Relaxed structures from a DFT study of these cases:
- a Si dangling bond (backed by two Si and one O) near the interface of HfO2/SiO2 on Si(001)
- a Si dangling bond (backed by two Si and one O) with P in place of the Si near the interface of HfO2/SiO2 on Si(001)

They can include metastable forms and reference structures, such as a clean host or a free molecule. Learned potentials proposed many of the starting structures, and made any amorphous part.

A periodic cell (H3Hf33O130PSi121), relaxed in r2SCAN:
288
Lattice="10.8885 0 0 0 10.8885 0 1.0762 -0.3654 37.9438" pbc="T T T"
O 2.852 2.728 0.133
O 8.314 8.112 0.186
Si 4.033 3.852 0.277
Si 9.46 9.265 0.251
Si 1.589 1.732 0.406
Si 2.001 7.044 0.362
Si 4.099 9.385 0.407
Si 7.197 6.969 0.483
Si 7.509 1.795 0.554
Si 9.179 3.576 0.592
Si 0.239 8.141 1.531
Si 2.821 0.048 1.602
Si 5.672 2.775 1.642
Si 8.481 0.016 1.703
Si 3.025 5.459 1.71
Si 5.629 8.192 1.732
Si 0.097 2.762 1.843
Si 8.303 5.381 1.785
Si 4.266 1.373 2.966
Si 9.78 6.789 2.988
Si 1.525 9.526 2.989
Si 7.029 9.569 3.036
Si 6.923 4.099 3.149
Si 1.555 4.155 3.062
Si 4.338 6.801 3.119
Si 9.779 1.292 3.184
Si 5.623 0.021 4.376
Si 2.922 2.734 4.367
Si 8.343 2.701 4.433
Si 0.206 5.484 4.435
Si 2.906 8.185 4.379
Si 8.398 8.161 4.359
Si 5.639 5.462 4.524
Si 0.251 10.832 4.484
Si 1.599 1.367 5.781
Si 6.974 1.358 5.776
Si 4.243 4.077 5.793
Si 9.724 4.084 5.774
Si 1.56 6.842 5.777
Si 7.051 6.831 5.797
Si 4.278 9.537 5.759
Si 9.728 9.492 5.787
Si 8.354 -0.012 7.107
Si 0.205 2.718 7.131
Si 5.626 2.725 7.132
Si 2.901 5.466 7.129
Si 5.655 8.183 7.134
Si 2.942 0.013 7.156
Si 8.38 5.444 7.163
Si 11.086 8.156 7.16
Si 9.708 1.346 8.476
Si 4.305 1.375 8.521
Si 1.553 4.109 8.489
Si 6.98 4.077 8.499
Si 4.285 6.802 8.49
Si 9.735 6.802 8.534
Si 1.56 9.526 8.501
Si 7.02 9.54 8.502
Si 11.046 -0.031 9.845
Si 8.331 2.694 9.842
Si 2.944 2.778 9.838
Si 5.683 0.017 9.866
Si 5.626 5.438 9.873
Si 11.09 5.437 9.883
Si 2.943 8.175 9.854
Si 8.359 8.17 9.879
Si 1.555 1.38 11.084
Si 9.668 4.071 11.179
Si 1.579 6.816 11.217
Si 6.977 6.812 11.225
Si 4.343 9.53 11.199
Si 7.015 1.35 11.286
Si 4.288 4.097 11.293
Si 9.696 9.515 11.287
Si 2.955 0.077 12.408
Si 11.041 2.659 12.434
Si 8.328 5.44 12.562
Si 2.93 5.514 12.634
Si 11.108 8.146 12.602
Si 5.67 8.176 12.634
Si 8.318 -0.046 12.7
Si 5.662 2.717 12.659
Si 1.434 4.087 13.746
Si 1.661 9.6 13.762
Si 4.254 1.317 13.935
Si 9.779 1.318 13.926
Si 9.767 6.714 13.937
Si 7 4.114 14.023
Si 4.245 6.917 14.059
Si 7.008 9.462 14.156
Si 2.589 2.546 15.067
Si 0.552 0.186 15.177
Si 8.741 2.989 15.162
P 11.003 5.25 15.193
Si 3.28 8.775 15.236
Si 5.096 10.402 15.245
Si 5.849 5.761 15.314
Si 8.272 7.806 15.456
O 1.552 1.403 15.617
O 9.861 4.121 15.65
O 7.068 6.75 15.766
O 3.056 3.345 16.403
O 8.218 2.227 16.511
H 5.374 -0.053 16.646
O 11.201 10.254 16.581
O 5.113 5.41 16.724
O 2.495 8.66 16.703
O 8.929 8.086 16.944
Si 1.289 9.369 17.552
O 6.499 3.568 17.89
Si 7.885 2.738 18.01
Si 2.603 3.391 17.956
O 10.049 5.921 17.998
O 1.086 3.989 18.09
Si 5.327 4.656 18.127
Si 9.8 7.508 18.198
O 11.231 8.258 18.245
O 9.247 3.484 18.516
O 2.691 1.902 18.556
O 3.845 4.207 18.641
Si 10.524 4.51 18.656
O 1.972 10.27 18.708
O 7.467 1.515 18.958
O 5.954 5.587 19.296
Si 2.079 0.778 19.526
O 9.007 7.752 19.625
O 0.579 1.303 19.891
O 6.677 10.091 19.979
O 10.744 4.765 20.228
Si 7.544 0.566 20.251
O 9.14 0.277 20.439
Si 6.394 5.204 20.81
O 2.946 0.606 20.874
Si 10.402 1.054 21.054
O 7.839 4.547 21.081
Si 9.204 8.007 21.22
Hf 6.007 8.819 21.309
O 5.291 4.171 21.44
O 6.389 6.678 21.51
O 7.084 1.232 21.641
O 10.374 8.97 21.581
O 3.262 5.775 21.662
Hf 9.727 4.484 21.829
O 10.04 2.436 21.9
O 4.156 8.249 21.882
O 7.864 8.589 22.05
O 9.328 6.599 22.078
O 1.557 7.713 22.148
O 2.855 3.162 22.17
Si 3.895 4.382 22.194
O 11.055 0.298 22.334
Si 3.021 7.202 22.368
O 5.402 10.294 22.573
Hf 3.153 1.053 22.788
O 11.298 4.834 23.148
Hf 0.699 9.25 23.12
Hf 7.589 6.655 23.332
O 2.591 9.973 23.285
Hf 6.585 0.869 23.531
O 4.908 1.975 23.581
O 1.595 1.832 23.736
O 6.476 5.027 23.819
O 3.845 4.618 23.851
O 8.866 4.883 23.95
Hf 10.44 1.556 23.956
O 8.414 2 24.003
O 3.352 7.224 24.044
O 5.886 7.634 24.04
Hf 4.445 9.211 24.122
Hf 1.851 3.846 24.175
Hf 10.434 6.049 24.734
O 11.468 7.844 24.657
O 10.638 10.618 24.73
O 8.735 7.469 24.788
O 6.225 10.166 24.888
Hf 7.509 3.624 25.011
Hf 5.045 5.942 24.983
O 3.72 0.354 25.055
O 11.002 3.089 25.258
O 6.586 1.689 25.543
O 1.384 5.496 25.469
Hf 4.547 2.215 25.72
O 2.721 3.026 25.899
O 5.592 4.028 25.929
Hf 2.161 7.333 26.008
O 3.72 8.789 26.026
O 6.703 6.287 26.324
O 3.764 6.039 26.506
O 8.607 9.783 26.52
O 9.792 6.008 26.608
Hf 6.823 -0.23 26.753
O 1.458 0.79 26.846
Hf 8.301 7.6 26.783
Hf 10.525 10.435 26.785
O 7.999 3.771 26.905
O 1.284 9.134 26.865
Hf 3.024 10.489 26.901
O 9.926 1.466 27.031
Hf 0.94 2.729 27.155
O 4.694 0.904 27.35
O 6.496 8.832 27.555
Hf 6.511 4.929 27.89
O 9.975 7.957 28.019
O 1.948 6.918 28.068
O 7.267 1.146 28.189
O 10.391 3.926 28.201
O 2.241 3.804 28.317
Hf 8.878 2.507 28.376
O 4.906 3.681 28.451
Hf 3.38 5.484 28.49
O 8.025 6.184 28.548
Hf 9.956 5.867 28.749
O 5.225 6.402 28.846
O 2.774 9.733 28.863
O 10.622 10.346 28.869
Hf 0.836 8.524 28.974
Hf 5.597 1.891 29.202
O 0.923 1.879 29.344
O 7.298 3.481 29.402
Hf 5.763 8.343 29.385
O 5.409 10.5 29.66
O 3.726 1.52 29.893
O 11.07 6.948 30.11
Hf 2.355 2.982 30.198
O 9.277 1.891 30.27
O 2.904 5.125 30.377
O 7.377 8.214 30.365
Hf 3.604 10.376 30.518
Hf 10.898 0.501 30.581
O 9.535 4.676 30.738
O 4.403 8.484 30.887
O 0.921 9.373 30.882
O 5.849 2.512 31.236
Hf 7.926 3.255 31.392
O 1.941 0.87 31.601
O 1.053 3.7 31.651
Si 7.707 8.413 31.933
Si 10.574 4.515 31.957
O 3.501 3.392 32.066
O 7.068 4.937 32.072
Hf 11.161 7.879 32.135
O 9.169 7.852 32.195
O 9.879 0.1 32.271
O 2.391 7.223 32.254
O 7.458 9.961 32.306
Si 4.828 2.607 32.51
Hf 2.512 5.195 32.455
O 7.807 1.716 32.624
O 11.232 5.826 32.62
O 3.203 9.847 32.696
O 6.499 7.599 32.753
Si 8.405 0.255 32.916
O 4.254 1.125 32.88
O 4.719 5.954 32.938
Si 2.739 0.485 32.989
Hf 4.051 7.963 32.954
O 9.756 3.602 33.061
Si 6.369 5.946 33.087
O 5.435 3.322 33.845
O 11.188 8.727 33.927
O 1.916 0.785 34.309
O 2.432 5.205 34.416
O 8.258 0.072 34.539
O 7.177 5.841 34.502
Si 9.974 3.445 34.722
O 3.409 7.624 34.812
O 11.499 2.89 35.064
O 9.248 7.47 35.237
O 3.478 2.542 35.325
O 8.779 2.517 35.25
O 9.629 4.919 35.277
Si 1.946 1.962 35.437
Si 5.105 2.8 35.371
Si 2.435 6.459 35.435
Si 10.746 8.142 35.356
O 6.191 1.572 35.516
Si 8.475 6.064 35.467
Si 7.804 1.246 35.551
O 11.815 6.985 35.724
O 5.432 3.805 36.616
O 10.797 9.224 36.6
O 1.852 1.271 36.901
O 2.86 5.888 36.899
O 7.853 5.995 36.967
O 8.15 0.783 37.051
H 5.826 9.592 37.141
H 10.742 3.634 37.208
O 4.094 7.884 37.874

A periodic cell (H3Hf33O130PSi121, charge +2), relaxed in r2SCAN:
288
Lattice="10.8885 0 0 0 10.8885 0 1.0762 -0.3654 37.9438" pbc="T T T"
O 2.845 2.743 0.184
O 8.317 8.121 0.236
Si 9.462 9.271 0.223
Si 4.03 3.861 0.25
Si 2.006 7.042 0.326
Si 1.582 1.738 0.386
Si 4.108 9.395 0.382
Si 7.514 1.801 0.52
Si 7.2 6.967 0.461
Si 9.189 3.587 0.566
Si 0.246 8.144 1.534
Si 2.828 0.055 1.601
Si 5.678 2.78 1.643
Si 8.48 0.026 1.702
Si 3.023 5.466 1.715
Si 5.631 8.198 1.728
Si 0.09 2.768 1.846
Si 8.312 5.379 1.785
Si 4.27 1.379 2.953
Si 1.557 4.157 3.047
Si 9.784 6.792 2.972
Si 1.528 9.533 2.976
Si 7.033 9.573 3.021
Si 6.925 4.104 3.141
Si 4.337 6.811 3.106
Si 9.774 1.299 3.179
Si 5.628 0.029 4.379
Si 2.924 2.736 4.375
Si 8.342 2.709 4.447
Si 0.205 5.485 4.439
Si 2.907 8.194 4.388
Si 8.4 8.163 4.364
Si 5.636 5.466 4.525
Si 0.25 10.835 4.486
Si 1.597 1.369 5.777
Si 6.975 1.361 5.776
Si 4.246 4.081 5.79
Si 9.726 4.09 5.774
Si 1.561 6.842 5.771
Si 7.049 6.833 5.79
Si 4.281 9.546 5.754
Si 9.731 9.495 5.782
Si 8.356 -0.011 7.12
Si 0.206 2.721 7.143
Si 5.626 2.728 7.145
Si 2.902 5.467 7.141
Si 5.656 8.187 7.143
Si 2.942 0.017 7.167
Si 8.378 5.447 7.173
Si 11.086 8.157 7.169
Si 9.708 1.349 8.479
Si 4.303 1.379 8.524
Si 1.554 4.11 8.493
Si 6.981 4.081 8.503
Si 4.287 6.805 8.49
Si 9.733 6.807 8.534
Si 1.561 9.527 8.5
Si 7.02 9.54 8.504
Si 5.683 0.02 9.88
Si 11.045 -0.032 9.858
Si 8.332 2.696 9.862
Si 2.942 2.78 9.857
Si 5.626 5.441 9.89
Si 11.089 5.441 9.894
Si 2.944 8.178 9.869
Si 8.357 8.169 9.896
Si 1.552 1.376 11.09
Si 9.669 4.078 11.186
Si 1.578 6.819 11.221
Si 6.976 6.812 11.235
Si 4.347 9.528 11.204
Si 7.013 1.35 11.295
Si 4.288 4.099 11.303
Si 9.695 9.517 11.292
Si 2.955 0.077 12.432
Si 11.042 2.658 12.455
Si 8.328 5.44 12.591
Si 2.927 5.516 12.649
Si 11.104 8.143 12.618
Si 8.313 -0.05 12.717
Si 5.66 2.718 12.681
Si 5.672 8.18 12.658
Si 1.427 4.098 13.756
Si 1.661 9.591 13.765
Si 9.776 1.314 13.927
Si 4.254 1.317 13.954
Si 6.997 4.112 14.036
Si 9.769 6.716 13.954
Si 4.235 6.926 14.063
Si 7.005 9.465 14.176
Si 2.585 2.557 15.088
Si 0.549 0.179 15.202
Si 8.739 2.977 15.196
P 11.003 5.249 15.224
Si 5.838 5.764 15.344
Si 3.275 8.781 15.268
Si 5.1 10.413 15.276
Si 8.277 7.809 15.484
O 1.543 1.405 15.598
O 9.859 4.118 15.636
O 7.067 6.751 15.746
O 3.042 3.359 16.409
O 8.219 2.206 16.523
O 11.202 10.239 16.583
H 5.389 -0.039 16.67
O 5.088 5.433 16.736
O 2.484 8.651 16.711
O 8.931 8.087 16.953
Si 1.284 9.362 17.584
O 6.499 3.589 17.825
Si 7.87 2.743 18.027
Si 2.592 3.393 17.977
O 10.043 5.915 17.98
O 1.075 3.993 18.083
Si 5.324 4.658 18.141
Si 9.792 7.496 18.223
O 11.225 8.247 18.252
O 2.682 1.893 18.54
O 9.241 3.486 18.5
O 3.843 4.202 18.642
Si 10.515 4.512 18.673
O 1.975 10.275 18.709
O 7.417 1.539 18.971
O 5.965 5.58 19.294
Si 2.08 0.783 19.543
O 8.991 7.741 19.628
O 0.58 1.307 19.888
O 6.669 10.092 19.971
O 10.737 4.778 20.231
Si 7.532 0.565 20.255
O 9.136 0.296 20.393
Si 6.398 5.208 20.82
O 2.955 0.608 20.874
Si 10.389 1.059 21.047
O 7.841 4.543 21.066
Si 9.198 8.012 21.227
Hf 6.001 8.83 21.32
O 5.29 4.175 21.434
O 6.395 6.686 21.504
O 10.38 8.972 21.548
O 7.092 1.223 21.65
O 3.26 5.774 21.654
Hf 9.719 4.486 21.846
O 10.031 2.443 21.887
O 4.15 8.249 21.863
O 9.322 6.604 22.078
O 1.553 7.714 22.135
O 7.865 8.603 22.053
O 2.858 3.159 22.164
Si 3.894 4.384 22.192
O 11.028 0.296 22.326
Si 3.017 7.203 22.359
O 5.386 10.306 22.574
Hf 3.158 1.056 22.8
O 11.298 4.838 23.142
Hf 0.694 9.248 23.108
Hf 7.585 6.667 23.339
O 2.581 9.974 23.277
Hf 6.582 0.87 23.542
O 4.91 1.985 23.586
O 1.587 1.831 23.723
O 3.842 4.622 23.848
O 6.474 5.035 23.812
O 8.864 4.884 23.941
Hf 10.434 1.555 23.953
O 8.409 2.006 24
O 3.349 7.229 24.035
O 5.88 7.643 24.03
Hf 4.434 9.215 24.123
Hf 1.848 3.846 24.169
O 11.465 7.844 24.646
Hf 10.433 6.05 24.733
O 10.635 10.617 24.724
O 8.736 7.474 24.788
O 6.217 10.166 24.888
O 3.713 0.359 25.045
Hf 7.504 3.628 25.008
Hf 5.04 5.946 24.977
O 10.998 3.093 25.25
O 6.585 1.689 25.548
O 1.381 5.497 25.465
Hf 4.545 2.223 25.722
O 2.716 3.027 25.893
O 5.589 4.033 25.922
Hf 2.155 7.335 25.999
O 3.714 8.792 26.022
O 6.7 6.288 26.316
O 3.76 6.043 26.501
O 8.602 9.783 26.517
O 9.787 6.005 26.605
Hf 6.819 -0.234 26.753
O 1.451 0.793 26.843
Hf 8.296 7.603 26.781
Hf 10.52 10.437 26.776
O 7.993 3.771 26.903
O 1.275 9.134 26.858
Hf 3.016 10.493 26.892
O 9.92 1.469 27.022
Hf 0.932 2.732 27.143
O 4.685 0.904 27.347
O 6.497 8.824 27.552
Hf 6.503 4.929 27.882
O 9.97 7.953 28.017
O 1.935 6.913 28.061
O 7.261 1.14 28.19
O 10.384 3.923 28.202
O 2.235 3.801 28.314
Hf 8.87 2.506 28.366
O 4.898 3.673 28.44
Hf 3.37 5.485 28.477
O 8.018 6.181 28.545
Hf 9.95 5.866 28.738
O 5.216 6.397 28.842
O 2.766 9.727 28.851
O 10.615 10.345 28.864
Hf 0.831 8.525 28.961
Hf 5.59 1.887 29.189
O 0.917 1.877 29.348
O 7.288 3.477 29.398
Hf 5.763 8.335 29.377
O 5.396 10.484 29.648
O 3.724 1.513 29.9
O 11.06 6.951 30.113
Hf 2.352 2.977 30.187
O 9.265 1.887 30.27
O 2.898 5.128 30.373
O 7.376 8.212 30.364
Hf 3.593 10.366 30.503
Hf 10.89 0.5 30.57
O 9.526 4.669 30.744
O 4.399 8.475 30.887
O 0.927 9.374 30.874
O 5.85 2.498 31.235
Hf 7.921 3.247 31.376
O 1.938 0.868 31.605
O 1.053 3.701 31.648
Si 7.703 8.418 31.93
Si 10.573 4.513 31.952
O 3.5 3.393 32.062
O 7.069 4.929 32.077
Hf 11.154 7.874 32.105
O 9.164 7.861 32.211
O 9.878 0.095 32.271
O 2.386 7.224 32.256
O 7.448 9.966 32.307
Hf 2.507 5.196 32.432
Si 4.825 2.605 32.498
O 7.811 1.725 32.647
O 11.227 5.825 32.619
O 3.21 9.848 32.7
O 6.496 7.599 32.754
Si 8.404 0.255 32.905
O 4.249 1.137 32.912
O 4.717 5.951 32.94
Hf 4.053 7.964 32.932
Si 2.741 0.483 32.984
O 9.767 3.598 33.07
Si 6.366 5.947 33.076
O 5.432 3.325 33.839
O 11.204 8.715 33.921
O 1.919 0.783 34.314
O 2.421 5.196 34.412
O 8.262 0.066 34.539
O 7.175 5.843 34.503
Si 9.978 3.445 34.714
O 3.415 7.624 34.818
O 11.499 2.893 35.089
O 8.793 2.517 35.28
Si 5.106 2.799 35.349
O 9.632 4.914 35.294
O 9.255 7.469 35.26
Si 10.758 8.132 35.335
Si 1.946 1.964 35.422
O 3.481 2.542 35.361
Si 8.478 6.06 35.445
Si 2.438 6.458 35.407
Si 7.807 1.248 35.529
O 6.195 1.581 35.531
O 11.827 6.992 35.76
O 5.428 3.806 36.612
O 10.793 9.225 36.592
O 1.847 1.276 36.904
O 2.871 5.878 36.887
O 8.138 0.774 37.046
O 7.857 5.995 36.963
H 5.83 9.601 37.118
H 10.783 3.674 37.206
O 4.098 7.891 37.889

A periodic cell (H3Hf33O130PSi121, charge +1, net moment 1 μB), relaxed in r2SCAN:
288
Lattice="10.8885 0 0 0 10.8885 0 1.0762 -0.3654 37.9438" pbc="T T T"
O 2.849 2.734 0.158
O 8.316 8.115 0.209
Si 9.462 9.266 0.235
Si 4.032 3.854 0.262
Si 2.004 7.041 0.342
Si 1.585 1.733 0.395
Si 4.104 9.388 0.394
Si 7.511 1.796 0.536
Si 7.199 6.966 0.47
Si 9.184 3.579 0.578
Si 0.243 8.141 1.531
Si 2.824 0.05 1.6
Si 5.675 2.775 1.641
Si 8.481 0.019 1.7
Si 3.024 5.461 1.71
Si 5.63 8.193 1.729
Si 0.094 2.763 1.843
Si 8.307 5.378 1.784
Si 4.268 1.375 2.958
Si 9.782 6.789 2.978
Si 1.526 9.528 2.98
Si 7.032 9.57 3.027
Si 6.923 4.099 3.143
Si 1.556 4.154 3.052
Si 4.337 6.804 3.111
Si 9.776 1.293 3.18
Si 5.625 0.023 4.376
Si 2.923 2.733 4.369
Si 8.342 2.703 4.438
Si 0.205 5.482 4.435
Si 2.906 8.188 4.382
Si 8.399 8.16 4.36
Si 5.637 5.462 4.523
Si 0.25 10.831 4.483
Si 1.598 1.366 5.777
Si 6.974 1.357 5.774
Si 4.244 4.077 5.79
Si 9.725 4.085 5.772
Si 1.561 6.84 5.772
Si 7.05 6.83 5.791
Si 4.28 9.54 5.755
Si 9.729 9.491 5.783
Si 8.355 -0.013 7.112
Si 0.206 2.718 7.136
Si 5.626 2.724 7.137
Si 2.901 5.465 7.133
Si 5.655 8.183 7.137
Si 2.942 0.013 7.16
Si 8.379 5.443 7.167
Si 11.085 8.154 7.163
Si 9.707 1.345 8.476
Si 4.304 1.375 8.521
Si 1.553 4.108 8.489
Si 6.98 4.077 8.499
Si 4.285 6.802 8.488
Si 9.734 6.803 8.533
Si 1.56 9.524 8.499
Si 7.02 9.538 8.502
Si 11.046 -0.034 9.85
Si 2.943 2.777 9.846
Si 5.683 0.017 9.871
Si 8.332 2.693 9.851
Si 5.626 5.438 9.88
Si 11.089 5.437 9.887
Si 2.943 8.174 9.86
Si 8.358 8.168 9.886
Si 1.553 1.376 11.085
Si 9.668 4.073 11.181
Si 1.578 6.816 11.217
Si 6.976 6.81 11.228
Si 4.345 9.527 11.2
Si 7.014 1.348 11.289
Si 4.288 4.096 11.297
Si 9.695 9.514 11.288
Si 2.955 0.075 12.418
Si 11.042 2.656 12.442
Si 8.327 5.438 12.575
Si 2.929 5.513 12.64
Si 11.106 8.142 12.608
Si 5.671 8.176 12.645
Si 8.316 -0.049 12.707
Si 5.662 2.716 12.668
Si 1.431 4.09 13.749
Si 1.661 9.594 13.762
Si 4.253 1.316 13.942
Si 9.778 1.314 13.925
Si 9.768 6.713 13.943
Si 6.998 4.111 14.029
Si 4.24 6.92 14.059
Si 7.007 9.462 14.164
Si 2.587 2.55 15.075
Si 0.55 0.181 15.187
Si 8.74 2.982 15.177
P 11.003 5.248 15.205
Si 3.277 8.776 15.249
Si 5.843 5.761 15.326
Si 5.098 10.406 15.258
Si 8.275 7.806 15.468
O 1.548 1.402 15.606
O 9.861 4.118 15.641
O 7.067 6.75 15.755
O 3.05 3.35 16.403
O 8.22 2.215 16.514
O 11.201 10.245 16.579
H 5.38 -0.048 16.655
O 5.1 5.42 16.728
O 2.49 8.655 16.704
O 8.93 8.085 16.946
Si 1.286 9.364 17.565
O 6.501 3.578 17.853
Si 7.878 2.739 18.016
Si 2.598 3.39 17.964
O 10.046 5.916 17.985
O 1.081 3.989 18.084
Si 5.326 4.655 18.131
Si 9.796 7.5 18.207
O 11.228 8.25 18.245
O 2.687 1.895 18.545
O 9.245 3.483 18.507
O 3.845 4.202 18.639
Si 10.52 4.51 18.662
O 1.973 10.27 18.706
O 7.441 1.526 18.962
O 5.96 5.582 19.292
Si 2.08 0.778 19.531
O 9 7.744 19.624
O 0.58 1.304 19.887
O 6.673 10.091 19.973
O 10.741 4.771 20.227
Si 7.538 0.565 20.25
O 9.138 0.286 20.413
Si 6.396 5.204 20.813
O 2.95 0.606 20.871
Si 10.396 1.056 21.048
O 7.84 4.544 21.072
Si 9.201 8.008 21.221
Hf 6.004 8.823 21.313
O 5.291 4.171 21.436
O 6.392 6.681 21.505
O 7.088 1.226 21.643
O 10.378 8.97 21.561
O 3.262 5.774 21.656
Hf 9.723 4.484 21.834
O 10.036 2.439 21.891
O 4.153 8.248 21.871
O 7.865 8.595 22.049
O 9.326 6.6 22.076
O 1.555 7.712 22.14
O 2.857 3.16 22.165
Si 3.895 4.382 22.191
O 11.041 0.296 22.328
Si 3.02 7.202 22.362
O 5.394 10.3 22.571
Hf 3.156 1.053 22.791
O 11.298 4.835 23.143
Hf 0.696 9.248 23.111
Hf 7.587 6.66 23.332
O 2.586 9.973 23.279
Hf 6.584 0.868 23.534
O 4.909 1.979 23.581
O 1.592 1.83 23.727
O 3.844 4.619 23.848
O 6.475 5.03 23.814
O 8.865 4.882 23.943
Hf 10.437 1.555 23.951
O 8.412 2.002 24
O 3.351 7.225 24.038
O 5.884 7.637 24.032
Hf 4.44 9.212 24.12
Hf 1.85 3.845 24.169
O 11.466 7.843 24.649
Hf 10.434 6.049 24.731
O 10.637 10.617 24.725
O 8.735 7.47 24.785
O 6.222 10.165 24.886
O 3.717 0.355 25.047
Hf 7.507 3.625 25.007
Hf 5.043 5.943 24.978
O 11 3.09 25.251
O 6.585 1.688 25.543
O 1.383 5.496 25.465
Hf 4.546 2.218 25.718
O 2.719 3.025 25.894
O 5.591 4.029 25.924
Hf 2.158 7.333 26.001
O 3.718 8.79 26.022
O 6.701 6.288 26.318
O 3.762 6.04 26.502
O 8.605 9.782 26.516
O 9.79 6.006 26.605
Hf 6.822 -0.233 26.75
O 1.455 0.79 26.843
Hf 8.299 7.6 26.779
Hf 10.523 10.435 26.778
O 7.996 3.77 26.902
O 1.28 9.133 26.859
Hf 3.021 10.49 26.894
O 9.923 1.467 27.024
Hf 0.936 2.729 27.146
O 4.69 0.904 27.346
O 6.497 8.828 27.552
Hf 6.507 4.928 27.884
O 9.973 7.954 28.016
O 1.941 6.915 28.062
O 7.264 1.142 28.187
O 10.388 3.923 28.2
O 2.238 3.802 28.313
Hf 8.874 2.506 28.369
O 4.902 3.677 28.445
Hf 3.376 5.484 28.482
O 8.022 6.181 28.545
Hf 9.953 5.865 28.741
O 5.22 6.399 28.842
O 2.771 9.729 28.855
O 10.619 10.345 28.865
Hf 0.834 8.523 28.965
Hf 5.594 1.888 29.193
O 0.921 1.877 29.345
O 7.293 3.477 29.398
Hf 5.763 8.339 29.379
O 5.402 10.492 29.652
O 3.725 1.516 29.895
O 11.065 6.949 30.11
Hf 2.354 2.979 30.19
O 9.271 1.888 30.268
O 2.902 5.125 30.373
O 7.376 8.212 30.363
Hf 3.598 10.37 30.509
Hf 10.895 0.5 30.573
O 9.531 4.671 30.74
O 4.401 8.479 30.886
O 0.925 9.372 30.876
O 5.85 2.504 31.234
Hf 7.924 3.25 31.381
O 1.94 0.867 31.601
O 1.054 3.699 31.648
Si 7.705 8.415 31.93
Si 10.574 4.513 31.953
O 3.501 3.391 32.063
O 7.069 4.932 32.073
Hf 11.158 7.876 32.117
O 9.167 7.856 32.201
O 9.879 0.096 32.269
O 2.389 7.223 32.253
O 7.454 9.963 32.304
Hf 2.51 5.195 32.441
Si 4.827 2.605 32.502
O 7.81 1.72 32.633
O 11.23 5.825 32.618
O 3.207 9.846 32.697
O 6.498 7.598 32.752
Si 8.405 0.254 32.908
O 4.252 1.129 32.895
O 4.719 5.951 32.938
Hf 4.052 7.963 32.941
Si 2.741 0.482 32.985
O 9.763 3.599 33.064
Si 6.368 5.946 33.08
O 5.434 3.322 33.841
O 11.196 8.719 33.922
O 1.918 0.783 34.31
O 2.427 5.199 34.412
O 8.261 0.068 34.537
O 7.176 5.841 34.501
Si 9.977 3.444 34.716
O 3.412 7.623 34.813
O 11.5 2.89 35.076
O 9.252 7.468 35.247
O 3.48 2.541 35.342
O 8.787 2.515 35.264
O 9.63 4.915 35.284
Si 10.752 8.135 35.344
Si 1.947 1.962 35.428
Si 5.106 2.798 35.358
Si 2.437 6.457 35.419
Si 7.806 1.245 35.539
O 6.193 1.575 35.521
Si 8.477 6.061 35.455
O 11.821 6.987 35.741
O 5.43 3.803 36.613
O 10.795 9.223 36.594
O 1.85 1.272 36.901
O 2.866 5.882 36.891
O 8.144 0.777 37.047
O 7.855 5.994 36.964
H 5.83 9.595 37.13
H 10.763 3.652 37.207
O 4.097 7.886 37.88
